Relaxed structures from a DFT study of Al(NEt2)3 adsorbed on hydroxylated α-Al2O3(0001), with 15.3 bridging OH per nm²

They can include metastable forms and reference structures, such as a clean host or a free molecule. Learned potentials proposed many of the starting structures, and made any amorphous part.

The free adsorbate (AlC12H30N3), relaxed in r2SCAN+rVV10:
46
AlC12H30N3
Al 0.014 -0.014 -0.018
C -0.086 -0.918 -3.055
C -0.589 -1.968 -2.08
N -0.773 -1.451 -0.735
C -1.619 -2.306 0.087
C -1.008 -3.667 0.414
H -0.776 -0.071 -3.098
H 0.001 -1.337 -4.059
H 0.895 -0.539 -2.764
H 0.101 -2.827 -2.1
H -1.555 -2.356 -2.439
H -2.588 -2.46 -0.414
H -1.833 -1.786 1.025
H -0.829 -4.255 -0.488
H -0.054 -3.543 0.931
H -1.676 -4.243 1.057
C -2.988 0.465 2.523
C -2.38 0.925 1.201
N -0.923 0.926 1.174
C -0.29 1.752 2.194
C -0.691 3.224 2.154
H -2.768 1.162 3.334
H -2.602 -0.515 2.811
H -4.074 0.396 2.437
H -2.774 1.924 0.963
H -2.729 0.27 0.398
H -0.5 1.359 3.199
H 0.793 1.671 2.064
H -1.745 3.363 2.401
H -0.523 3.649 1.162
H -0.106 3.796 2.877
C 2.193 2.482 -1.915
C 1.943 1.982 -0.494
N 1.666 0.555 -0.4
C 2.813 -0.264 -0.751
C 2.691 -1.697 -0.264
H 3.071 2.01 -2.358
H 2.36 3.561 -1.918
H 1.334 2.265 -2.553
H 1.093 2.53 -0.076
H 2.814 2.233 0.132
H 3.714 0.189 -0.308
H 2.992 -0.276 -1.839
H 2.563 -1.725 0.822
H 3.588 -2.265 -0.516
H 1.836 -2.202 -0.717

A slab (Al50C12H51N3O84), relaxed in r2SCAN+rVV10 with the first 35 atoms held:
200
Lattice="12.5758 0 0 -6.2879 10.891 0 0 0 31" pbc="T T F"
Al 0.001 0 5
Al 8.085 1.556 5
Al 3.594 3.112 5
Al -0.897 4.668 5
Al 7.187 6.224 5
Al 2.696 7.78 5
Al -1.796 9.335 5
O 11.002 0.59 5.137
O 1.299 1.069 5.137
O 3.871 1.453 5.137
O 6.511 2.146 5.137
O 9.383 2.625 5.137
O -0.621 3.009 5.137
O 2.019 3.702 5.137
O 4.892 4.181 5.137
O 7.464 4.565 5.137
O -2.472 5.258 5.137
O 0.401 5.737 5.137
O 2.972 6.121 5.137
O 5.612 6.814 5.137
O -4.091 7.293 5.137
O -1.519 7.677 5.137
O 1.121 8.369 5.137
O 3.994 8.848 5.137
O 6.565 9.233 5.137
O -3.37 9.925 5.137
O -0.498 10.404 5.137
O 2.074 10.789 5.137
Al 5.391 1.038 6.002
Al 0.899 2.594 6.002
Al 8.984 4.149 6.002
Al 4.492 5.705 6.002
Al 0.001 7.261 6.002
Al -4.49 8.817 6.002
Al 3.594 10.373 6.002
Al 2.696 0.517 6.28
Al 10.781 2.075 6.281
Al 6.29 3.631 6.281
Al 1.794 5.189 6.278
Al -2.693 6.742 6.283
Al 5.391 8.299 6.278
Al 0.898 9.854 6.283
O 4.274 0.07 7.282
O 6.787 0.57 7.292
O 9.602 0.938 7.285
O -0.213 1.617 7.277
O 2.297 2.112 7.278
O 5.108 2.489 7.288
O 7.871 3.172 7.288
O 10.381 3.664 7.286
O 0.613 4.042 7.277
O 3.37 4.735 7.269
O 5.893 5.224 7.277
O 8.699 5.594 7.283
O -1.116 6.288 7.279
O 1.398 6.784 7.274
O 4.207 7.157 7.275
O 6.972 7.841 7.278
O -3.091 8.337 7.277
O -0.284 8.716 7.275
O 2.48 9.405 7.276
O 4.994 9.892 7.271
O -4.773 10.265 7.277
Al 3.581 3.115 8.139
Al 6.29 10.883 8.144
Al 8.094 1.554 8.163
Al -0.894 4.668 8.159
Al 7.189 6.221 8.153
Al 2.689 7.784 8.15
Al -1.792 9.336 8.153
Al 5.391 1.041 8.621
Al 0.893 2.59 8.609
Al 8.992 4.144 8.618
Al 4.478 5.724 8.594
Al -0.001 7.264 8.616
Al -4.487 8.803 8.611
Al 3.59 10.368 8.611
O 4.672 4.08 9.419
O 2.969 6.351 9.45
O 8.356 0.128 9.453
O 11.197 0.464 9.455
O 1.114 0.956 9.467
O 3.866 1.684 9.477
O 6.707 2.074 9.514
O 9.182 2.53 9.517
O -0.618 3.212 9.464
O 2.192 3.587 9.472
O 7.47 4.754 9.48
O -2.278 5.131 9.47
O 0.212 5.627 9.458
O 5.805 6.682 9.459
O 8.306 7.169 9.463
O -1.52 7.903 9.46
O 1.306 8.267 9.455
O 3.816 8.74 9.456
O 6.567 9.436 9.458
O -3.188 9.808 9.463
O -0.689 10.304 9.464
Al 6.204 3.658 10.305
Al 2.691 0.51 10.373
Al 10.803 2.053 10.389
Al 1.794 5.213 10.394
Al -2.673 6.73 10.386
Al 5.399 8.264 10.383
Al 0.896 9.857 10.412
Al 3.568 3.142 10.711
Al -0.892 4.663 10.74
Al 7.189 6.207 10.738
Al 2.676 7.807 10.717
Al -1.82 9.357 10.726
Al 6.26 10.858 10.712
Al 8.09 1.547 10.753
O 9.655 1.046 11.528
O 6.081 5.037 11.538
O 4.051 0.01 11.606
O 6.931 0.449 11.563
H 4.821 0.605 11.625
O -0.415 1.478 11.64
O 2.398 2.05 11.63
O 5.116 2.7 11.582
O -2.011 3.514 11.601
O 0.649 4.336 11.627
O 3.187 4.67 11.595
H 3.915 5.312 11.619
O 8.736 5.755 11.571
O -1.311 6.2 11.611
O 1.531 6.699 11.569
O 4.216 7.309 11.557
O 6.776 7.73 11.624
O -2.937 8.219 11.616
H 7.536 8.334 11.647
O -0.282 8.886 11.566
O 2.279 9.32 11.61
O 5.152 9.733 11.609
H 3.004 9.966 11.62
O -4.758 10.433 11.553
H 0.422 1.955 11.656
H -0.541 6.793 11.652
H 1.065 3.532 11.944
H 8.581 3.587 11.897
O 7.841 2.955 12.039
H 5.225 3.134 12.446
H 1.756 6.354 12.435
H 4.331 7.641 12.448
H -2.524 7.934 12.436
H 5.538 9.464 12.446
H 7.137 0.411 12.529
H 9.836 1.203 12.457
H 2.791 1.76 12.46
H -1.65 3.249 12.452
H 6.072 4.744 12.473
H 8.873 6.083 12.46
H -0.074 9.129 12.469
H -4.573 10.61 12.475
H 9.771 4.625 13.474
H 4.97 6.306 13.616
H 3.349 10.439 13.596
H 5.143 1.106 13.741
H 7.414 5.525 13.834
H -0.588 10.357 13.814
Al 7.521 2.728 13.906
N 6.084 3.943 14.172
C 5.778 0.44 14.329
N 7.158 0.922 14.264
H -0.929 3.05 14.25
H -0.55 4.782 14.277
C 9.913 4.349 14.519
C 6.618 5.275 14.542
C 5.58 6.393 14.515
H 6.08 7.363 14.502
H 9.902 0.998 14.597
C 3.206 10.876 14.583
H 4.53 2.649 14.697
C -1.183 4.009 14.719
H 4.072 4.328 14.692
N 8.999 3.273 14.842
H 1.353 9.846 14.764
C 4.887 3.644 14.966
C 1.736 10.859 14.972
H -2.879 5.265 15.1
H 3.779 10.276 15.296
H 4.917 6.362 15.381
H 7.105 5.258 15.524
H -2.16 10.877 15.645
C 5.188 0.242 15.722
H -0.926 3.917 15.777
H 7.944 0.09 16.062
C 9.099 2.833 16.231
H 5.279 1.14 16.331
H -0.605 10.318 16.252
H 8.306 2.102 16.414
H 10.043 2.29 16.41
C 5.089 3.699 16.48
H 5.946 3.093 16.783
H 5.269 4.716 16.831
H 4.203 3.325 17
H 8.036 4.463 17.216
H 9.791 4.654 17.227
C 8.983 3.924 17.295
H 9.032 3.474 18.289

A slab (Al50C12H51N3O84), relaxed in r2SCAN+rVV10 with the first 35 atoms held:
200
Lattice="12.5758 0 0 -6.2879 10.891 0 0 0 31" pbc="T T F"
Al 0.001 0 5
Al 8.085 1.556 5
Al 3.594 3.112 5
Al -0.897 4.668 5
Al 7.187 6.224 5
Al 2.696 7.78 5
Al -1.796 9.335 5
O 11.002 0.59 5.137
O 1.299 1.069 5.137
O 3.871 1.453 5.137
O 6.511 2.146 5.137
O 9.383 2.625 5.137
O -0.621 3.009 5.137
O 2.019 3.702 5.137
O 4.892 4.181 5.137
O 7.464 4.565 5.137
O -2.472 5.258 5.137
O 0.401 5.737 5.137
O 2.972 6.121 5.137
O 5.612 6.814 5.137
O -4.091 7.293 5.137
O -1.519 7.677 5.137
O 1.121 8.369 5.137
O 3.994 8.848 5.137
O 6.565 9.233 5.137
O -3.37 9.925 5.137
O -0.498 10.404 5.137
O 2.074 10.789 5.137
Al 5.391 1.038 6.002
Al 0.899 2.594 6.002
Al 8.984 4.149 6.002
Al 4.492 5.705 6.002
Al 0.001 7.261 6.002
Al -4.49 8.817 6.002
Al 3.594 10.373 6.002
Al 2.698 0.519 6.282
Al 10.781 2.075 6.28
Al 6.287 3.631 6.279
Al 1.798 5.187 6.282
Al -2.693 6.744 6.278
Al 5.39 8.298 6.283
Al 0.899 9.852 6.281
O 4.277 0.062 7.28
O 6.79 0.557 7.275
O 9.604 0.934 7.29
O -0.215 1.615 7.286
O 2.295 2.11 7.283
O 5.104 2.486 7.277
O 7.864 3.179 7.273
O 10.38 3.67 7.273
O 0.613 4.039 7.278
O 3.376 4.731 7.28
O 5.889 5.228 7.274
O 8.696 5.602 7.276
O -1.114 6.287 7.275
O 1.4 6.781 7.277
O 4.207 7.158 7.278
O 6.97 7.849 7.279
O -3.092 8.338 7.276
O -0.28 8.71 7.275
O 2.481 9.403 7.281
O 4.992 9.905 7.293
O -4.77 10.273 7.285
Al 8.075 1.556 8.145
Al -0.899 4.667 8.142
Al 7.181 6.226 8.148
Al 0.012 0 8.161
Al 3.595 3.108 8.156
Al 2.696 7.778 8.155
Al -1.789 9.329 8.15
Al 5.382 1.033 8.614
Al 0.902 2.596 8.614
Al 8.97 4.164 8.597
Al 4.483 5.702 8.613
Al 0.005 7.253 8.612
Al -4.486 8.817 8.612
Al 3.595 10.376 8.618
O 9.167 2.528 9.437
O 8.367 0.124 9.468
O 11.202 0.501 9.529
O 1.097 0.982 9.51
O 3.867 1.668 9.467
O 6.69 2.03 9.465
O -0.636 3.196 9.455
O 2.209 3.583 9.468
O 4.711 4.07 9.459
O 7.46 4.791 9.46
O -2.287 5.138 9.454
O 0.217 5.613 9.454
O 2.97 6.344 9.466
O 5.796 6.701 9.459
O 8.303 7.186 9.46
O -1.514 7.894 9.454
O 1.309 8.254 9.465
O 3.81 8.749 9.466
O 6.564 9.462 9.455
O -3.18 9.809 9.467
O -0.676 10.293 9.461
Al 10.708 2.101 10.32
Al 2.705 0.5 10.413
Al 6.288 3.63 10.386
Al 1.801 5.173 10.42
Al -2.684 6.733 10.38
Al 5.39 8.295 10.372
Al 0.904 9.846 10.391
Al 8.051 1.571 10.722
Al 3.58 3.124 10.725
Al -0.899 4.676 10.706
Al 7.169 6.245 10.716
Al 2.674 7.787 10.73
Al -1.808 9.348 10.721
Al 0.017 0.003 10.75
O -2.028 3.521 11.54
O 0.622 4.206 11.529
O 6.941 0.44 11.604
H 4.852 0.588 11.643
O 9.628 1.139 11.558
O 2.466 1.99 11.626
O 5.123 2.654 11.566
O 7.665 3.098 11.621
H 8.406 3.727 11.641
O 3.193 4.654 11.609
O 6.043 5.116 11.603
H 3.944 5.269 11.634
O 8.706 5.766 11.574
O -1.316 6.194 11.605
O 1.535 6.668 11.597
H -0.549 6.791 11.646
O 4.222 7.33 11.563
O 6.765 7.774 11.604
O -2.919 8.205 11.602
H 7.507 8.404 11.626
O -0.268 8.875 11.567
O 2.277 9.317 11.621
O 5.161 9.78 11.614
H 3.027 9.932 11.636
O -4.74 10.423 11.574
O -2.194 10.871 11.624
H 0.456 2.14 11.685
O -0.254 1.508 11.95
H 2.849 1.632 12.433
H 6.42 4.839 12.441
H -2.505 7.914 12.419
H 5.583 9.422 12.401
H 7.299 0.185 12.458
H 9.751 1.442 12.464
H 5.287 2.893 12.478
H -1.837 3.339 12.462
H 0.608 4.072 12.499
H 8.835 6.076 12.472
H 1.823 6.362 12.461
H 4.383 7.558 12.478
H -0.11 9.133 12.475
H -4.681 10.721 12.519
H 3.94 10.567 13.39
H -2.008 5.008 13.517
H -4.164 8.745 13.505
H 2.401 3.18 13.791
Al -0.062 1.613 13.875
H 1.904 4.827 13.926
H 8.237 1.148 14.063
H 6.107 9.734 14.062
N 0.364 3.422 14.226
N 1.27 0.335 14.258
H 1.715 10.279 14.279
C 10.064 0.009 14.414
C 1.765 3.834 14.386
H 10.164 3.551 14.462
C -1.923 4.526 14.491
C -4.62 8.738 14.493
H -2.973 10.772 14.535
C 8.569 0.262 14.617
H 7.401 7.804 14.608
N 10.905 1.17 14.665
H 2.905 1.569 14.668
H -0.005 5.414 14.715
C -5.57 9.922 14.658
C 2.552 0.57 14.926
C -0.463 4.429 14.91
H 4.056 10.045 15.053
H -2.464 5.141 15.215
H -3.825 8.748 15.241
H 8.317 0.427 15.666
H 6.638 9.934 15.694
C 2.285 3.926 15.818
H 3.364 4.098 15.814
C 10.744 1.666 16.037
H -0.415 4.306 16.002
H 9.756 2.134 16.169
H -1.107 2.464 16.2
H 2.088 3.011 16.375
H 1.825 4.753 16.36
C 2.519 0.45 16.451
H -3.909 10.309 16.777
H 3.457 0.807 16.883
H 1.702 1.04 16.873
H 11.928 0.189 17.112
H 3.91 10.73 17.12
C 10.936 0.642 17.155
H 10.833 1.138 18.123

A slab (Al49H21O84), relaxed in r2SCAN+rVV10 with the first 35 atoms held:
154
Lattice="12.5758 0 0 -6.2879 10.891 0 0 0 24" pbc="T T F"
Al 0.001 0 5
Al 8.085 1.556 5
Al 3.594 3.112 5
Al -0.897 4.668 5
Al 7.187 6.224 5
Al 2.696 7.78 5
Al -1.796 9.335 5
O 11.002 0.59 5.137
O 1.299 1.069 5.137
O 3.871 1.453 5.137
O 6.511 2.146 5.137
O 9.383 2.625 5.137
O -0.621 3.009 5.137
O 2.019 3.702 5.137
O 4.892 4.181 5.137
O 7.464 4.565 5.137
O -2.472 5.258 5.137
O 0.401 5.737 5.137
O 2.972 6.121 5.137
O 5.612 6.814 5.137
O -4.091 7.293 5.137
O -1.519 7.677 5.137
O 1.121 8.369 5.137
O 3.994 8.848 5.137
O 6.565 9.233 5.137
O -3.37 9.925 5.137
O -0.498 10.404 5.137
O 2.074 10.789 5.137
Al 5.391 1.038 6.002
Al 0.899 2.594 6.002
Al 8.984 4.149 6.002
Al 4.492 5.705 6.002
Al 0.001 7.261 6.002
Al -4.49 8.817 6.002
Al 3.594 10.373 6.002
Al 2.696 0.519 6.28
Al 10.78 2.075 6.281
Al 6.29 3.631 6.281
Al 1.796 5.189 6.282
Al -2.693 6.742 6.281
Al 5.39 8.298 6.281
Al 0.899 9.854 6.281
O 4.273 0.068 7.283
O 6.787 0.56 7.278
O 9.598 0.932 7.279
O -0.216 1.62 7.28
O 2.296 2.115 7.28
O 5.104 2.488 7.28
O 7.869 3.176 7.281
O 10.385 3.669 7.279
O 0.614 4.043 7.28
O 3.376 4.734 7.279
O 5.892 5.226 7.276
O 8.702 5.599 7.278
O -1.115 6.29 7.28
O 1.399 6.784 7.277
O 4.21 7.157 7.278
O 6.972 7.843 7.281
O -3.092 8.34 7.278
O -0.284 8.715 7.278
O 2.48 9.401 7.28
O 4.992 9.893 7.277
O -4.775 10.268 7.28
Al 3.592 3.115 8.146
Al 7.191 6.218 8.15
Al 6.287 10.889 8.146
Al 8.086 1.554 8.151
Al -0.897 4.67 8.159
Al 2.695 7.778 8.155
Al -1.794 9.334 8.153
Al 5.385 1.041 8.612
Al 0.896 2.597 8.609
Al 8.988 4.147 8.613
Al 4.49 5.709 8.609
Al -0.001 7.265 8.615
Al -4.492 8.811 8.61
Al 3.587 10.37 8.611
O 8.358 0.122 9.463
O 11.183 0.47 9.467
O 1.104 0.964 9.471
O 3.86 1.683 9.472
O 6.693 2.034 9.468
O 9.2 2.518 9.469
O -0.617 3.218 9.472
O 2.2 3.597 9.472
O 4.713 4.075 9.457
O 7.467 4.784 9.462
O -2.28 5.135 9.469
O 0.213 5.631 9.461
O 2.973 6.352 9.457
O 5.802 6.694 9.465
O 8.306 7.183 9.466
O -1.521 7.907 9.462
O 1.306 8.265 9.465
O 3.81 8.743 9.468
O 6.561 9.446 9.461
O -3.191 9.816 9.466
O -0.691 10.306 9.47
Al 2.685 0.521 10.373
Al 10.784 2.067 10.39
Al 6.295 3.628 10.385
Al 1.799 5.218 10.396
Al -2.678 6.734 10.385
Al 5.391 8.277 10.387
Al 0.896 9.856 10.39
Al 8.066 1.575 10.721
Al 3.584 3.154 10.707
Al -0.89 4.671 10.74
Al 7.177 6.236 10.721
Al 2.678 7.81 10.733
Al -1.827 9.366 10.727
Al 6.249 10.87 10.713
O 4.043 0.013 11.623
O 6.935 0.451 11.608
H 4.8 0.624 11.648
O 9.605 1.097 11.571
O -0.437 1.485 11.648
O 2.391 2.061 11.618
O 5.103 2.653 11.57
O 7.664 3.095 11.628
O -2.014 3.539 11.62
H 8.412 3.716 11.648
O 0.651 4.336 11.634
O 3.188 4.67 11.606
O 6.048 5.106 11.607
H 3.931 5.295 11.64
O 8.718 5.758 11.565
O -1.315 6.207 11.612
O 1.53 6.702 11.578
H -0.548 6.804 11.647
O 4.219 7.308 11.561
O 6.772 7.754 11.627
O -2.942 8.224 11.614
H 7.531 8.36 11.643
O -0.287 8.9 11.571
O 2.272 9.333 11.63
O 5.134 9.749 11.609
O -4.768 10.445 11.555
H 0.397 1.969 11.657
H 3.019 9.954 11.652
H 1.081 3.516 11.89
H 7.322 0.166 12.439
H 2.775 1.767 12.45
H 6.44 4.824 12.437
H 1.757 6.339 12.436
H -2.534 7.928 12.432
H 5.519 9.47 12.442
H 9.764 1.371 12.474
H 5.265 2.93 12.472
H -1.62 3.284 12.458
H 8.896 6.003 12.472
H 4.387 7.533 12.475
H -0.107 9.132 12.481
H -4.575 10.616 12.475

The free adsorbate (AlC12H30N3), relaxed in r2SCAN+rVV10:
46
AlC12H30N3
Al 0.018 -0.15 0.089
C 0.573 -3.207 -2.068
C 0.914 -2.698 -0.67
N -0.15 -1.926 -0.044
C -1.326 -2.716 0.28
C -2.097 -2.139 1.455
H -0.293 -3.87 -2.048
H 1.41 -3.765 -2.494
H 0.342 -2.371 -2.733
H 1.811 -2.073 -0.729
H 1.174 -3.556 -0.03
H -1.002 -3.736 0.534
H -2.006 -2.824 -0.581
H -1.477 -2.141 2.354
H -2.398 -1.108 1.256
H -3.001 -2.716 1.657
C -3.828 0.798 -0.496
C -2.45 0.552 -1.105
N -1.329 0.961 -0.265
C -1.365 2.345 0.187
C -1.364 3.374 -0.94
H -4.041 1.862 -0.392
H -3.911 0.341 0.492
H -4.601 0.371 -1.137
H -2.41 1.052 -2.084
H -2.336 -0.516 -1.313
H -2.243 2.521 0.826
H -0.496 2.512 0.829
H -0.508 3.225 -1.601
H -1.315 4.386 -0.533
H -2.268 3.307 -1.547
C 3.398 1.713 -0.741
C 2.118 1.785 0.086
N 1.621 0.49 0.529
C 2.543 -0.277 1.357
C 2.919 0.407 2.668
H 4.244 1.354 -0.153
H 3.66 2.703 -1.121
H 3.268 1.04 -1.592
H 1.339 2.253 -0.521
H 2.283 2.461 0.938
H 3.463 -0.518 0.805
H 2.068 -1.237 1.582
H 3.476 1.33 2.499
H 3.547 -0.25 3.273
H 2.023 0.654 3.242
